Relaxed structures from a DFT study of an O vacancy near the interface of amorphous Al2O3 on amorphous InGa3Zn2O8

They can include metastable forms and reference structures, such as a clean host or a free molecule. Learned potentials proposed many of the starting structures, and made any amorphous part.

A periodic cell (Al52Ga30In10O157Zn20, charge +2), relaxed in r2SCAN:
269
Lattice="11 0 0 0 11 0 0 0 25.3497" pbc="T T T"
Ga 8.261 3.827 0.005
O 7.802 9.286 0.209
O 0.298 9.778 0.268
In 2.532 3.834 0.385
Zn 7.15 0.117 0.528
Zn 3.578 0.634 0.705
O 5.6 7.138 0.805
Ga 9.544 8.945 0.907
Ga 5.53 5.167 0.951
Ga 3.399 7.239 1.023
O 5.816 3.15 1.201
O 3.683 5.374 1.168
O 1.485 7.572 1.213
O 8.992 4.876 1.286
In 10.946 6.019 1.253
O 0.201 0.874 1.662
O 2.84 2.239 1.751
O 3.316 10.057 1.771
Zn 0.389 2.681 1.93
Zn 1.484 9.507 1.866
O 9.032 10.28 2.176
O 6.381 0.409 2.252
O 9.796 7.528 2.259
O 0.781 4.412 2.449
Ga 6.174 2.162 2.692
Zn 8.181 6.022 2.72
O 6.046 5.455 2.772
O 3.896 7.723 2.82
Ga 10.338 0.119 3.126
O 7.315 7.882 3.079
Ga 5.638 7.272 3.203
In 7.338 9.916 3.434
Ga 3.872 9.868 3.503
Ga 2.98 1.997 3.567
O 0.428 9.611 3.574
O 4.731 2.598 3.895
Ga 10.545 7.913 3.921
Zn 4.776 4.633 3.957
O 0.91 6.687 3.971
O 10.22 1.637 4.141
O 7.295 2.531 4.087
O 2.827 0.311 4.163
Ga 1.279 4.83 4.186
Zn 2.711 7.197 4.368
O 5.477 9.784 4.369
O 8.666 5.57 4.501
O 1.861 2.944 4.672
O 3.115 5.284 4.778
O 8.634 10.668 4.917
Ga 8.476 1.532 5.09
O 3.106 8.902 5.102
Zn 1.605 10.195 5.127
O 5.495 7.239 5.205
Ga 5.784 2.669 5.579
O 5.9 4.52 5.619
O 9.886 7.981 5.606
Zn 0.188 2.324 5.691
Zn 9.424 4.355 5.736
O 0.45 4.639 5.871
In 7.356 6.175 5.988
Ga 4.84 8.924 6.024
O 6.918 1.391 6.363
O 9.271 2.587 6.441
Zn 4.591 5.992 6.419
In 2.519 3.83 6.643
O 0.496 10.293 6.646
O 4.26 2.556 6.732
Zn 10.749 6.438 6.673
In 9.135 9.614 6.697
O 4.689 10.545 6.995
O 7.044 9.138 7.133
O 9.052 5.67 7.234
O 1.39 7.1 7.39
O 1.125 2.372 7.455
Ga 6.47 10.882 7.468
O 6.168 6.213 7.709
Zn 1.538 0.489 7.838
O 3.596 5.163 7.811
O 4.2 8.146 7.798
Ga 0.858 8.764 7.776
O 8.732 0.167 8.161
In 8.043 2.27 8.3
Ga 4.535 1.952 8.442
O 10.109 8.733 8.398
Ga 3.907 9.904 8.649
O 6.181 1.198 8.806
Zn 2.884 6.795 8.759
O 2.03 9.666 8.806
O 3.24 0.777 8.925
O 7.087 4.035 8.939
Ga 5.41 4.87 8.923
In 6.106 7.899 8.957
Zn 8.701 5.173 9.103
Ga 0.352 2.733 9.174
O 9.618 3.221 9.417
O 0.235 0.873 9.672
O 4.496 3.34 9.655
O 5.494 9.765 9.685
O 1.608 3.956 9.759
O 7.807 7.262 9.947
Ga 9.524 7.896 9.919
Ga 9.554 10.976 9.856
O 4.817 6.329 9.99
O 10.108 6.182 10.145
Zn 1.938 0.13 10.4
Zn 6.314 0.308 10.633
O 2.03 7.004 10.571
O 8.214 1.001 10.651
Ga 3.068 3.361 10.801
O 9.829 9.461 10.96
In 0.737 5.417 11.113
O 2.985 9.821 11.292
O 2.421 1.785 11.518
In 9.118 2.615 11.637
Zn 7.834 6.308 11.739
Ga 4.441 6.355 11.804
O 10.971 3.546 11.935
Ga 2.187 8.317 11.893
O 3.495 4.688 12.035
O 5.283 1.06 12.085
O 8.22 4.479 12.138
O 6.086 6.931 12.389
Zn 3.69 0.135 12.549
O 10.294 1.101 12.813
Ga 1.075 1.563 12.82
Ga 9.864 9.116 12.839
O 8.51 7.851 12.922
O 3.481 7.48 12.961
O 0.636 8.346 12.993
O 0.603 5.665 13.233
Ga 6.177 1.893 13.419
O 1.97 0.07 13.492
Ga 6.757 8.255 13.538
O 8.025 2.139 13.621
O 5.981 3.708 13.642
Al 0.057 4.068 13.657
Zn 4.089 4.125 13.76
Al 7.827 4.099 13.828
O 6.573 10.05 13.756
O 1.297 2.879 14.053
Al 0.708 7.058 14.259
O 9.722 10.033 14.422
Ga 9.447 0.952 14.572
O 9.56 4.043 14.583
O 7.512 5.615 14.781
Al 3.749 7.502 14.809
O 4.22 5.71 14.996
O 5.529 1.372 15.12
O 5.782 7.621 15.074
O 3.383 9.307 15.068
Al 2.018 10.479 15.131
O 2.1 6.787 15.248
O 10.347 7.286 15.319
Al 6.495 10.853 15.299
O 3.311 3.429 15.497
Al 5.891 5.794 15.611
Al 8.791 6.496 15.728
Al 1.48 2.515 15.832
O 8.088 0.368 15.903
O 10.568 1.902 15.871
Al 2.577 5.134 15.877
Al 9.972 9.003 15.935
O 2.326 0.96 16.026
O 0.704 9.659 16.033
O 0.888 4.28 16.124
O 8.288 8.224 16.068
Al 4.816 2.703 16.169
Al 9.883 3.569 16.379
O 5.855 4.13 16.465
O 5.771 9.818 16.503
Al 6.617 8.223 16.721
Al 4.103 9.376 16.705
O 8.16 2.867 16.934
O 9.045 5.18 16.926
O 4.114 7.664 16.998
O 6.739 6.382 17.167
Al 7.377 4.412 17.345
Al 8.057 1.209 17.468
O 2.728 5.316 17.619
O 2.963 10.202 17.645
O 4.391 1.95 17.666
O 1.629 2.518 17.806
Al 1.207 9.618 17.764
Al 2.768 1.025 17.914
O 10.267 9.101 18.097
O 10.386 3.448 18.204
Al 1.267 4.342 18.208
Al 2.97 6.987 18.155
O 1.5 7.959 18.235
O 6.626 0.622 18.337
O 6.938 8.554 18.448
O 9.441 0.798 18.496
O 0.975 0.186 18.605
Al 0.011 1.794 18.557
O 0.212 5.732 18.554
Al 9.566 5.049 18.922
Al 7.342 6.848 18.911
Al 10.845 7.429 18.932
O 7.583 4.774 19.071
O 9.084 6.855 19.084
Al 5.224 1.553 19.21
Al 9.534 10.219 19.343
Al 6.479 10.077 19.365
O 3.509 0.923 19.675
O 4.848 9.352 19.701
O 3.566 6.809 19.794
O 1.964 4.243 20.025
O 6.033 2.922 20.131
O 6.074 6.464 20.109
O 8.04 10.033 20.249
O 0.543 1.862 20.282
Al 1.053 0.118 20.487
Al 6.248 4.708 20.477
O 9.9 4.665 20.642
O 2.194 9.725 20.604
O 5.841 0.472 20.655
O 0.28 7.474 20.66
Al 4.999 7.828 20.671
Al 3.859 10.462 20.677
Al 3.025 5.471 20.789
O 10.514 10.278 20.783
Al 1.401 3.034 21.2
O 4.462 4.602 21.412
Al 6.662 1.85 21.46
Al 0.145 5.803 21.498
Al 1.816 8.112 21.516
O 6.311 8.555 21.743
O 1.894 6.219 21.919
O 3.664 8.183 21.908
Al 7.695 9.536 21.913
O 8.334 2.306 21.984
O 7.273 4.849 22.003
Al 8.978 4.21 22.095
O 2.766 2.41 22.227
O 1.083 0.333 22.304
O 0.529 3.951 22.398
O 4.002 10.918 22.501
Al 4.21 3.344 22.631
Al 10.711 10.101 22.586
O 9.85 5.987 22.721
O 9.178 9.001 22.738
O 5.716 2.416 22.87
O 7.222 0.041 22.959
Al 2.552 0.798 23.038
O 0.884 8.742 23.041
Al 6.611 5.748 23.376
Al 8.547 1.316 23.468
O 5.059 6.393 23.53
Al 9.308 7.407 23.522
Al 4.24 7.898 23.507
Al 5.465 10.737 23.495
O 10.03 0.419 23.887
O 9.35 3.733 23.873
Al 0.111 3.897 24.066
O 7.653 7.013 24.075
O 5.395 9.116 24.217
O 4.083 3.381 24.417
O 2.172 0.554 24.716
O 6.613 4.534 24.749
O 2.927 7.958 24.681
Al 5.74 2.577 24.763
Al 1.096 8.275 24.775
O 5.295 0.782 24.964
O 7.691 1.978 24.963
O 0.976 5.105 25.013
O 10.298 7.574 24.997
Al 6.597 8.1 25.046
O 0.534 2.553 25.137
Al 0.415 0.67 25.191

A periodic cell (Al52Ga30In10O157Zn20, charge +2), relaxed in r2SCAN:
269
Lattice="11 0 0 0 11 0 0 0 25.3497" pbc="T T T"
O 7.803 9.29 0.208
O 0.223 9.893 0.328
In 2.372 3.786 0.432
Zn 7.174 0.102 0.592
Zn 3.588 0.642 0.666
Ga 5.497 5.13 0.885
O 5.909 7.042 0.947
Ga 9.505 9.033 0.986
O 5.756 3.124 1.128
O 3.649 5.385 1.102
Ga 3.196 7.203 1.052
In 10.906 6.12 1.332
O 1.393 7.699 1.268
O 9.073 4.217 1.508
O 10.968 1.17 1.639
O 2.966 2.236 1.697
Zn 1.46 9.71 1.839
O 3.292 10.103 1.759
O 6.152 0.329 2.221
Zn 10.561 2.959 2.215
O 8.896 10.43 2.182
O 0.746 4.476 2.427
O 9.829 7.657 2.363
Ga 5.965 2.089 2.6
O 3.959 7.736 2.667
O 6.064 5.306 2.778
Ga 5.718 7.204 2.952
Ga 10.195 0.319 3.144
Zn 7.906 4.434 3.139
O 7.257 8.088 3.29
Ga 2.804 2.055 3.486
O 0.416 9.877 3.537
Ga 3.856 9.932 3.475
O 7.454 2.573 3.565
In 7.242 10.122 3.572
O 4.65 2.559 3.874
Ga 10.875 8.104 3.862
Zn 4.777 4.605 3.984
O 1.07 6.756 3.963
O 10.098 1.975 4.083
O 2.857 0.396 4.155
Ga 1.299 4.852 4.157
Zn 2.971 7.123 4.324
Zn 8.414 7.127 4.37
O 5.39 9.863 4.456
O 1.742 2.962 4.631
O 3.124 5.176 4.743
O 8.583 5.316 4.666
O 8.773 10.867 4.858
Ga 8.342 1.744 4.99
O 5.089 7.212 5.001
O 2.948 8.95 4.968
Zn 1.611 10.39 5.132
O 9.843 8.028 5.41
Ga 5.367 2.456 5.62
O 5.912 4.215 5.662
O 6.655 1.189 5.844
Zn 10.777 2.871 5.81
O 0.533 4.704 5.886
Ga 4.608 8.841 5.934
Zn 4.822 5.927 6.356
O 8.828 2.822 6.452
In 2.43 3.877 6.625
In 7.763 4.858 6.572
O 0.506 10.254 6.636
Zn 10.776 6.306 6.694
In 9.239 9.72 6.665
O 3.989 2.417 6.805
O 4.529 10.475 6.946
O 7.172 9.273 7.098
Ga 6.308 10.879 7.157
O 1.424 7.065 7.384
O 0.968 2.412 7.462
O 9.24 5.812 7.614
O 6.293 6.134 7.618
O 3.71 5.119 7.743
Zn 1.502 0.539 7.824
O 4.237 8.098 7.759
Ga 0.905 8.726 7.763
O 9.043 0.275 8.127
O 10.148 8.722 8.362
Ga 4.521 1.944 8.504
In 8.129 2.165 8.454
O 6.209 1.165 8.55
O 7.165 4.026 8.711
Zn 2.96 6.742 8.707
Ga 3.905 9.859 8.658
In 6.233 7.911 8.758
O 2.035 9.682 8.783
Ga 5.437 4.892 8.881
O 3.241 0.769 8.966
Ga 0.408 2.757 9.241
Zn 8.879 5.114 9.359
O 9.667 3.231 9.529
O 5.513 9.723 9.627
O 4.609 3.336 9.693
O 0.311 0.919 9.784
O 1.68 3.986 9.778
O 4.88 6.342 9.944
Ga 9.538 7.907 9.874
Ga 9.655 10.981 9.869
O 7.808 7.35 9.963
Zn 1.989 0.132 10.421
Zn 6.342 0.229 10.534
O 10.085 6.264 10.469
O 2.094 7.01 10.547
O 8.22 1.029 10.553
Ga 3.142 3.382 10.817
O 9.867 9.473 10.953
In 0.829 5.441 11.174
O 3.04 9.814 11.275
O 2.504 1.814 11.547
In 9.173 2.593 11.687
Zn 7.917 6.355 11.742
Ga 4.504 6.392 11.759
Ga 2.226 8.319 11.88
O 5.351 1.035 12.004
O 0.024 3.56 11.966
O 3.536 4.73 12.023
O 8.213 4.465 12.088
O 6.137 6.917 12.4
Zn 3.741 0.142 12.528
O 10.328 1.086 12.802
Ga 1.114 1.572 12.805
Ga 9.902 9.118 12.831
O 3.527 7.491 12.943
O 8.54 7.87 12.95
O 0.674 8.349 12.989
O 0.676 5.663 13.284
Ga 6.198 1.88 13.368
O 2.01 0.071 13.469
Ga 6.777 8.266 13.531
O 8.047 2.128 13.597
O 5.998 3.695 13.61
Al 0.1 4.076 13.701
O 6.578 10.061 13.743
Al 7.83 4.114 13.795
Zn 4.118 4.154 13.751
O 1.315 2.857 14.063
Al 0.736 7.08 14.277
O 9.741 10.039 14.417
Ga 9.466 0.949 14.576
O 9.562 4.044 14.564
O 7.522 5.623 14.763
Al 3.776 7.517 14.788
O 4.235 5.723 14.99
O 5.532 1.38 15.076
O 5.792 7.636 15.066
O 3.402 9.317 15.06
Al 2.034 10.485 15.114
O 2.131 6.821 15.261
O 10.361 7.296 15.322
Al 6.499 10.865 15.284
O 3.323 3.447 15.485
Al 5.905 5.808 15.601
Al 8.798 6.508 15.717
Al 1.493 2.524 15.834
O 8.091 0.38 15.895
O 10.568 1.911 15.871
Al 2.587 5.151 15.869
Al 9.981 9.011 15.938
O 2.33 0.964 16.019
O 0.718 9.666 16.022
Al 4.826 2.708 16.14
O 0.888 4.296 16.084
O 8.293 8.234 16.062
Al 9.879 3.578 16.372
O 5.866 4.136 16.441
O 5.778 9.836 16.494
Al 6.618 8.236 16.713
Al 4.112 9.386 16.699
O 8.163 2.877 16.934
O 9.047 5.189 16.915
O 4.141 7.68 17.011
O 6.745 6.391 17.155
Al 7.378 4.423 17.338
Al 8.06 1.218 17.463
O 4.397 1.954 17.637
O 2.724 5.332 17.613
O 2.972 10.209 17.641
O 1.633 2.536 17.791
Al 1.214 9.63 17.755
Al 2.769 1.032 17.901
Al 2.976 7.005 18.149
O 10.269 9.117 18.087
O 10.391 3.462 18.198
Al 1.274 4.355 18.22
O 1.499 7.969 18.229
O 6.627 0.639 18.335
O 6.929 8.567 18.439
O 9.441 0.806 18.492
O 0.985 0.2 18.596
Al 0.012 1.804 18.551
O 0.212 5.741 18.569
Al 9.559 5.064 18.922
Al 7.336 6.861 18.904
Al 10.847 7.443 18.936
O 7.571 4.791 19.064
O 9.08 6.872 19.07
Al 5.215 1.575 19.191
Al 9.529 10.228 19.342
Al 6.471 10.09 19.354
O 3.501 0.946 19.657
O 4.849 9.366 19.723
O 3.562 6.83 19.791
O 1.976 4.252 20.019
O 5.998 2.952 20.122
O 6.071 6.488 20.109
O 8.027 10.031 20.246
O 0.544 1.879 20.272
Al 1.063 0.13 20.482
Al 6.23 4.734 20.478
O 5.811 0.496 20.643
O 2.211 9.734 20.621
O 9.855 4.69 20.65
O 0.272 7.497 20.665
Al 4.985 7.842 20.688
Al 3.87 10.505 20.681
Al 3.011 5.499 20.788
O 10.515 10.298 20.774
Al 1.397 3.049 21.201
O 4.449 4.657 21.443
Al 6.608 1.878 21.458
Al 0.135 5.815 21.503
Al 1.809 8.129 21.54
O 6.287 8.555 21.779
O 1.883 6.244 21.916
Al 7.687 9.521 21.907
O 8.288 2.298 21.986
O 7.254 4.86 22.001
O 3.666 8.136 21.956
Al 8.941 4.186 22.088
O 2.757 2.416 22.217
O 1.085 0.355 22.289
O 0.532 4.022 22.361
O 3.989 10.912 22.514
Al 10.707 10.148 22.589
Al 4.164 3.389 22.65
O 9.18 9.026 22.728
O 9.891 6.019 22.761
O 7.185 0.004 22.943
O 5.676 2.459 22.861
Al 2.536 0.812 23.062
O 0.859 8.78 23.068
Al 8.498 1.247 23.433
Al 6.638 5.738 23.408
Al 9.333 7.446 23.534
Al 5.446 10.662 23.509
Al 4.21 7.854 23.569
O 5.091 6.383 23.713
O 10.02 0.452 23.86
O 9.326 3.769 23.864
Al 0.086 4.021 24.029
O 7.681 7.024 24.041
O 5.369 9.062 24.285
O 4.018 3.404 24.427
O 2.127 0.527 24.732
Al 5.645 2.542 24.727
O 2.86 7.936 24.706
O 6.676 4.517 24.764
Al 1.031 8.361 24.813
O 5.262 0.759 24.925
O 7.659 1.877 24.932
O 0.634 2.636 24.955
O 0.876 5.214 25.064
O 10.258 7.643 25.054
Al 6.636 8.064 25.058
Al 0.375 0.833 25.212
Ga 8.242 3.643 25.34

A periodic cell (Al52Ga30In10O157Zn20, charge +1, net moment 1 μB), relaxed in r2SCAN:
269
Lattice="11 0 0 0 11 0 0 0 25.3497" pbc="T T T"
O 7.869 9.304 0.192
O 0.274 9.978 0.28
In 2.376 3.887 0.399
Zn 7.371 0.139 0.702
Zn 3.564 0.741 0.676
Ga 5.53 5.151 0.9
O 5.955 7.053 0.922
Ga 3.283 7.296 1.022
Ga 9.563 9.091 1.006
O 5.754 3.138 1.123
O 3.687 5.461 1.079
O 1.485 7.828 1.261
O 9.051 4.202 1.431
In 0.06 6.253 1.449
O 0.026 1.18 1.632
O 2.942 2.332 1.677
Zn 10.686 3.051 1.73
O 3.308 10.146 1.684
Zn 1.456 9.858 1.841
O 8.907 10.534 2.149
O 6.167 0.337 2.201
O 0.792 4.493 2.39
O 9.872 7.754 2.407
Ga 5.98 2.097 2.597
O 4.024 7.821 2.647
O 6.092 5.321 2.775
Ga 5.756 7.212 2.985
Zn 7.981 4.397 3.117
Ga 10.211 0.419 3.154
O 7.292 8.118 3.267
Ga 3.864 9.914 3.406
Ga 2.809 2.087 3.466
O 0.42 9.953 3.539
O 7.465 2.566 3.568
In 7.234 10.143 3.594
O 1.068 6.757 3.829
O 4.655 2.57 3.858
Ga 10.938 8.181 3.91
Zn 4.79 4.617 3.976
O 2.864 0.398 4.069
Ga 1.3 4.829 4.141
O 10.094 1.948 4.197
Zn 2.972 7.127 4.262
Zn 8.498 7.141 4.291
O 5.369 9.868 4.437
O 1.769 2.972 4.641
O 8.593 5.332 4.638
O 3.121 5.206 4.706
O 2.925 8.949 4.922
O 8.74 10.837 4.88
Ga 8.345 1.738 5.015
O 5.097 7.214 4.975
Zn 1.646 10.45 5.133
O 9.896 8.017 5.436
Ga 5.357 2.467 5.615
O 5.899 4.227 5.656
O 6.637 1.19 5.84
Zn 10.754 2.887 5.825
O 0.518 4.727 5.857
Ga 4.582 8.846 5.903
Zn 4.813 5.941 6.349
O 8.781 2.857 6.474
In 7.76 4.88 6.545
In 2.414 3.889 6.626
O 0.544 10.264 6.643
Zn 10.756 6.322 6.676
In 9.223 9.718 6.672
O 3.972 2.416 6.795
O 4.503 10.477 6.929
O 7.152 9.27 7.113
Ga 6.288 10.879 7.147
O 1.41 7.061 7.393
O 0.943 2.437 7.466
O 9.224 5.833 7.617
O 6.286 6.133 7.611
O 3.706 5.123 7.738
O 4.227 8.089 7.721
Zn 1.501 0.564 7.808
Ga 0.906 8.732 7.763
O 9.03 0.285 8.123
O 10.147 8.743 8.374
Ga 4.493 1.94 8.495
In 8.098 2.171 8.45
O 6.181 1.153 8.555
Ga 3.887 9.843 8.634
Zn 2.949 6.745 8.7
In 6.227 7.917 8.736
O 7.147 4.036 8.75
O 2.036 9.631 8.836
Ga 5.424 4.891 8.877
O 3.204 0.764 8.951
Ga 0.385 2.751 9.245
Zn 8.855 5.102 9.344
O 9.643 3.225 9.541
O 5.471 9.708 9.631
O 4.587 3.327 9.692
O 0.293 0.914 9.8
O 1.664 3.977 9.79
O 4.861 6.345 9.939
Ga 9.522 7.899 9.863
Ga 9.637 10.968 9.86
O 7.786 7.369 9.978
Zn 1.963 0.097 10.409
Zn 6.314 0.218 10.523
O 10.052 6.254 10.482
O 8.195 1.006 10.564
O 2.095 6.994 10.567
Ga 3.128 3.369 10.819
O 9.855 9.46 10.96
In 0.808 5.434 11.157
O 3.016 9.818 11.321
O 2.496 1.802 11.567
In 9.143 2.575 11.675
Zn 7.907 6.335 11.728
Ga 4.485 6.383 11.751
Ga 2.218 8.309 11.89
O 5.34 1.021 12.02
O 0.007 3.532 11.956
O 3.534 4.716 12.03
O 8.206 4.449 12.121
O 6.123 6.882 12.413
Zn 3.705 0.166 12.535
O 10.306 1.092 12.828
Ga 1.093 1.576 12.808
Ga 9.885 9.095 12.819
O 3.517 7.471 12.959
O 8.53 7.838 12.972
O 0.663 8.335 13.005
O 0.652 5.64 13.278
Ga 6.186 1.861 13.38
O 1.976 0.078 13.497
Ga 6.764 8.237 13.53
O 8.031 2.114 13.627
O 5.984 3.673 13.651
Al 0.061 4.057 13.671
Zn 4.107 4.143 13.753
Al 7.819 4.087 13.817
O 6.573 10.03 13.762
O 1.278 2.86 14.086
Al 0.726 7.053 14.27
O 9.725 10.022 14.408
Ga 9.452 0.939 14.582
O 9.557 4.036 14.588
O 7.509 5.591 14.793
Al 3.761 7.493 14.798
O 4.224 5.7 15.011
O 5.523 1.356 15.094
O 5.789 7.61 15.081
O 3.373 9.295 15.071
Al 2.004 10.465 15.127
O 2.114 6.787 15.265
O 10.354 7.269 15.319
Al 6.49 10.841 15.294
O 3.305 3.424 15.495
Al 5.893 5.781 15.622
Al 8.798 6.477 15.721
O 8.085 0.35 15.91
O 10.554 1.894 15.901
Al 1.464 2.501 15.851
Al 2.577 5.124 15.881
Al 9.964 8.986 15.9
O 2.301 0.941 16.038
O 0.684 9.646 16.044
Al 4.812 2.687 16.148
O 8.294 8.205 16.077
O 0.873 4.274 16.158
Al 9.879 3.569 16.395
O 5.851 4.112 16.476
O 5.763 9.813 16.505
Al 6.612 8.214 16.715
Al 4.094 9.367 16.703
O 8.159 2.855 16.935
O 9.047 5.176 16.936
O 4.125 7.659 17.004
O 6.739 6.366 17.177
Al 7.382 4.399 17.348
Al 8.055 1.197 17.471
O 4.371 1.917 17.636
O 2.716 5.316 17.623
O 2.942 10.174 17.646
O 1.613 2.51 17.814
Al 1.18 9.598 17.78
Al 2.739 0.998 17.909
Al 2.966 6.99 18.144
O 10.363 3.445 18.247
Al 1.261 4.338 18.219
O 1.482 7.934 18.245
O 10.272 9.09 18.158
O 6.621 0.614 18.345
O 6.942 8.55 18.44
O 9.43 0.792 18.513
O 0.97 0.182 18.611
Al 0.001 1.789 18.572
O 0.199 5.71 18.636
Al 7.335 6.848 18.906
Al 9.547 5.036 18.986
Al 10.835 7.42 18.984
O 7.587 4.725 19.083
O 9.068 6.838 19.118
Al 5.186 1.53 19.18
Al 6.47 10.059 19.359
Al 9.527 10.219 19.373
O 3.478 0.9 19.661
O 4.848 9.329 19.704
O 3.574 6.817 19.773
O 1.986 4.231 20.008
O 5.976 2.897 20.116
O 6.056 6.437 20.067
O 0.536 1.873 20.293
O 8.022 10.023 20.266
Al 1.074 0.12 20.49
Al 6.2 4.692 20.455
O 5.765 0.438 20.636
O 2.202 9.707 20.616
O 0.258 7.47 20.715
Al 4.995 7.803 20.662
Al 3.873 10.455 20.694
O 9.82 4.706 20.762
Al 3.025 5.481 20.754
O 10.517 10.306 20.798
Al 1.425 3.037 21.204
O 4.461 4.638 21.398
Al 6.543 1.805 21.452
Al 0.193 5.787 21.564
Al 1.824 8.118 21.555
O 6.336 8.455 21.729
O 8.249 2.186 21.926
O 1.949 6.252 21.898
O 3.698 8.162 21.93
Al 7.694 9.461 21.917
Al 8.813 3.946 21.994
O 7.236 4.809 21.968
O 2.808 2.398 22.167
O 1.117 0.346 22.291
O 0.642 4.034 22.385
O 3.995 10.885 22.537
Al 4.173 3.404 22.634
Al 10.729 10.145 22.599
O 9.206 9 22.738
O 5.674 2.455 22.856
O 7.159 10.964 22.929
Al 2.565 0.835 23.047
O 10.248 6.046 23.039
O 0.889 8.792 23.076
Al 8.467 1.177 23.419
Al 6.677 5.73 23.382
Al 4.268 7.861 23.532
O 5.129 6.38 23.639
Al 9.433 7.454 23.607
Al 5.438 10.681 23.574
O 9.26 3.805 23.742
O 10.022 0.466 23.825
Al 10.991 4.333 23.975
O 7.753 6.995 24.024
O 5.439 9.05 24.26
O 4.004 3.45 24.398
O 2.101 0.755 24.715
Al 5.612 2.571 24.73
O 6.656 4.498 24.727
O 2.921 7.983 24.667
Al 1.088 8.419 24.828
O 5.207 0.813 24.919
O 7.683 1.85 24.911
O 0.403 2.826 25.037
O 0.939 5.338 25.106
O 10.309 7.724 25.131
Al 6.713 8.069 25.054
Al 0.351 0.928 25.176
Ga 8.237 3.637 25.268
